Relaxed crystal structures

Pr2InGaO6 (R-3), relaxed in r2SCAN:
{"group": "R-3", "cell": {"a": 5.722, "c": 13.487}, "sites": [["Pr", "6c", 0, 0, 0.2431], ["Ga", "3a", 0, 0, 0], ["In", "3b", 0, 0, 0.5], ["O", "18f", 0.598, 0.0198, 0.2501]]}

PrGaO3 (Imma), relaxed in r2SCAN:
{"group": "Imma", "cell": {"a": 5.444, "b": 7.751, "c": 5.523}, "sites": [["Pr", "4e", 0, 0.25, 0.509], ["Ga", "4a", 0, 0, 0], ["O", "4e", 0, 0.25, 0.0797], ["O", "8g", 0.25, -0.0444, 0.25]]}

Pr2ZnTiO6 (R-3), relaxed in r2SCAN:
{"group": "R-3", "cell": {"a": 5.614, "c": 13.292}, "sites": [["Pr", "6c", 0, 0, 0.2495], ["Ti", "3a", 0, 0, 0], ["Zn", "3b", 0, 0, 0.5], ["O", "18f", 0.5859, 0.0143, 0.2509]]}

Pr2ZnGeO6 (R-3), relaxed in r2SCAN:
{"group": "R-3", "cell": {"a": 5.557, "c": 13.169}, "sites": [["Pr", "6c", 0, 0, 0.2486], ["Ge", "3a", 0, 0, 0], ["Zn", "3b", 0, 0, 0.5], ["O", "18f", 0.5807, 0.0194, 0.2518]]}

PrBiO3 (P3m1), relaxed in r2SCAN:
{"group": "P3m1", "cell": {"a": 3.888, "c": 6.053}, "sites": [["Pr", "1b", "1/3", "2/3", 0.2475], ["Bi", "1c", "2/3", "1/3", 0.7539], ["O", "1a", 0, 0, 0.0589], ["O", "1b", "1/3", "2/3", 0.672], ["O", "1c", "2/3", "1/3", 0.3976]]}

PrGaO3 (R-3c), relaxed in PBEsol:
{"group": "R-3c", "cell": {"a": 5.518, "c": 13.133}, "sites": [["Pr", "6a", 0, 0, 0.25], ["Ga", "6b", 0, 0, 0], ["O", "18e", 0.5691, 0, 0.25]]}
